Relaxed structures from a DFT study of EtNH2 adsorbed on a free monolayer of MoS2

They can include metastable forms and reference structures, such as a clean host or a free molecule. Learned potentials proposed many of the starting structures, and made any amorphous part.

A slab (C2H7Mo16NS32), relaxed in r2SCAN+rVV10 with the first atom held:
58
Lattice="12.6927 0 0 -6.3464 10.9922 0 0 0 24" pbc="T T F"
S 1.587 0.916 5
S 4.76 0.913 5.004
S 7.934 0.912 5.004
S 11.108 0.914 5.004
S 0.004 3.659 4.998
S 3.172 3.66 5.002
S 6.347 3.659 5
S 9.519 3.658 4.998
S -1.584 6.411 4.997
S 1.588 6.408 5.003
S 4.759 6.41 5
S 7.933 6.408 4.999
S -3.169 9.157 4.997
S 0.002 9.158 5.003
S 3.173 9.157 5.003
S 6.344 9.156 4.998
Mo -1.585 4.577 6.548
Mo -4.759 10.072 6.549
Mo 0.002 1.831 6.561
Mo 3.173 1.829 6.559
Mo 6.347 1.829 6.559
Mo 9.521 1.829 6.559
Mo 1.586 4.575 6.559
Mo 4.76 4.577 6.553
Mo 7.934 4.576 6.554
Mo -3.172 7.325 6.553
Mo 0.001 7.325 6.557
Mo 3.174 7.325 6.558
Mo 6.347 7.325 6.554
Mo -1.586 10.073 6.557
Mo 1.587 10.073 6.559
Mo 4.761 10.073 6.557
S 1.587 0.906 8.108
S 4.76 0.912 8.115
S 7.934 0.913 8.115
S 11.108 0.912 8.115
S -0.003 3.666 8.108
S 3.176 3.663 8.113
S 6.347 3.663 8.111
S 9.522 3.663 8.11
S -1.587 6.406 8.109
S 1.587 6.408 8.114
S 4.762 6.407 8.111
S 7.934 6.409 8.108
S -3.175 9.156 8.109
S 0 9.156 8.113
S 3.175 9.156 8.114
S 6.35 9.157 8.11
H -1.183 2.759 10.649
H 2.41 2.125 10.817
N 1.502 2.575 10.841
H 0.382 0.828 10.883
H 1.617 3.444 11.351
C 0.511 1.722 11.501
C -0.813 2.452 11.628
H 11.128 1.815 12.097
H -0.705 3.351 12.242
H 0.835 1.377 12.494

A slab (C2H7Mo16NS32), relaxed in r2SCAN+rVV10 with the first atom held:
58
Lattice="12.6927 0 0 -6.3464 10.9922 0 0 0 24" pbc="T T F"
S 1.587 0.916 5
S 4.762 0.917 5
S 7.932 0.917 4.997
S 11.109 0.916 4.998
S 0.001 3.666 5.001
S 3.176 3.668 5
S 6.348 3.665 5.004
S 9.52 3.669 5
S -1.586 6.415 5.002
S 1.588 6.415 5.001
S 4.763 6.413 5.003
S 7.935 6.414 5.005
S -3.171 9.162 5.005
S 0 9.164 5.004
S 3.175 9.161 5.001
S 6.349 9.161 5.003
Mo 9.521 1.833 6.549
Mo 0.001 1.833 6.555
Mo 3.174 1.834 6.551
Mo 6.347 1.831 6.559
Mo -1.585 4.582 6.557
Mo 1.588 4.582 6.556
Mo 4.762 4.581 6.559
Mo 7.934 4.581 6.559
Mo -3.171 7.33 6.56
Mo 0.001 7.33 6.557
Mo 3.175 7.329 6.557
Mo 6.348 7.33 6.559
Mo -4.758 10.078 6.558
Mo -1.585 10.081 6.56
Mo 1.589 10.08 6.556
Mo 4.762 10.078 6.556
S 1.589 0.919 8.111
S 4.757 0.923 8.112
S 7.938 0.92 8.105
S 11.104 0.919 8.111
S 0.001 3.665 8.111
S 3.174 3.664 8.111
S 6.348 3.662 8.116
S 9.521 3.662 8.111
S -1.584 6.413 8.114
S 1.588 6.414 8.112
S 4.761 6.413 8.114
S 7.934 6.413 8.115
S -3.172 9.163 8.115
S 0.004 9.162 8.113
S 3.176 9.162 8.111
S 6.347 9.163 8.113
H 1.9 10.252 10.638
H 8.667 1.722 10.816
H -0.508 10.42 10.787
N 6.435 0.239 10.896
C 1.405 10.851 11.41
H 5.97 0.864 11.545
C 8.577 1.096 11.706
H 9.579 0.828 12.043
H 1.352 10.221 12.31
H 8.109 1.695 12.492

A slab (C2H7Mo16NS32), relaxed in r2SCAN+rVV10 with the first atom held:
58
Lattice="12.6927 0 0 -6.3464 10.9922 0 0 0 24" pbc="T T F"
S 1.587 0.916 5
S 4.762 0.916 5.001
S 7.934 0.916 5.002
S 11.107 0.916 5.001
S 0.001 3.664 5
S 3.176 3.664 4.998
S 6.349 3.664 4.999
S 9.523 3.664 5
S -1.584 6.413 5.001
S 1.589 6.414 5
S 4.762 6.413 5
S 7.935 6.414 5
S -3.171 9.161 5.001
S 0.002 9.161 5.002
S 3.175 9.161 5.002
S 6.347 9.161 5.001
Mo 0.001 1.832 6.556
Mo 3.174 1.832 6.555
Mo 6.348 1.834 6.556
Mo 9.521 1.833 6.557
Mo -1.584 4.581 6.556
Mo 1.588 4.581 6.553
Mo 4.763 4.581 6.554
Mo 7.936 4.581 6.553
Mo -3.171 7.329 6.556
Mo 0.002 7.329 6.557
Mo 3.175 7.328 6.557
Mo 6.348 7.329 6.556
Mo -4.759 10.076 6.556
Mo -1.585 10.077 6.556
Mo 1.588 10.077 6.558
Mo 4.761 10.077 6.557
S 1.587 0.916 8.11
S 4.76 0.915 8.112
S 7.934 0.918 8.113
S 11.108 0.917 8.112
S 0.004 3.665 8.111
S 3.174 3.665 8.105
S 6.351 3.668 8.109
S 9.521 3.666 8.111
S -1.585 6.412 8.112
S 1.589 6.411 8.112
S 4.762 6.411 8.112
S 7.935 6.412 8.111
S -3.171 9.161 8.112
S 0.001 9.161 8.113
S 3.175 9.16 8.113
S 6.348 9.16 8.112
H 4.845 2.804 10.349
H 2.414 2.442 10.653
H 3.246 1.087 11.004
H 3.342 4.716 10.989
N 3.078 2.04 11.307
C 4.314 2.816 11.316
C 4.028 4.253 11.705
H 4.944 4.845 11.719
H 4.992 2.359 12.043
H 3.563 4.299 12.691

A slab (C2H7Mo16NS32), relaxed in r2SCAN+rVV10 with the first atom held:
58
Lattice="12.6927 0 0 -6.3464 10.9922 0 0 0 24" pbc="T T F"
S 1.587 0.916 5
S 4.758 0.915 4.996
S 7.934 0.915 4.995
S 11.107 0.916 4.998
S 0 3.663 4.998
S 3.172 3.663 4.997
S 6.345 3.663 4.993
S 9.521 3.662 4.995
S -1.587 6.411 4.997
S 1.586 6.412 4.996
S 4.759 6.413 4.995
S 7.933 6.413 4.994
S -3.174 9.159 4.997
S 0 9.159 4.996
S 3.173 9.16 4.996
S 6.347 9.161 4.997
Mo 6.346 1.83 6.549
Mo 4.759 4.581 6.55
Mo 7.934 4.58 6.547
Mo 0 1.832 6.554
Mo 3.175 1.832 6.555
Mo 9.519 1.831 6.552
Mo -1.587 4.579 6.552
Mo 1.586 4.58 6.552
Mo -3.174 7.327 6.552
Mo 0 7.327 6.552
Mo 3.173 7.329 6.551
Mo 6.346 7.328 6.551
Mo -4.76 10.076 6.554
Mo -1.587 10.075 6.551
Mo 1.586 10.076 6.551
Mo 4.76 10.076 6.553
S 1.588 0.916 8.11
S 4.762 0.913 8.107
S 7.932 0.915 8.107
S 11.105 0.915 8.109
S 0 3.664 8.109
S 3.173 3.667 8.109
S 6.348 3.664 8.098
S 9.517 3.664 8.107
S -1.587 6.411 8.108
S 1.587 6.412 8.107
S 4.759 6.413 8.105
S 7.932 6.409 8.106
S -3.172 9.159 8.108
S 0 9.16 8.107
S 3.172 9.16 8.107
S 6.346 9.159 8.108
H 4.791 2.749 10.366
H 5.935 4.928 10.642
H 7.251 2.832 10.88
H 4.372 5.04 11.085
C 5.162 3.158 11.322
N 5.258 4.614 11.331
H 6.452 1.45 11.631
C 6.511 2.539 11.631
H 4.432 2.866 12.083
H 6.874 2.873 12.604
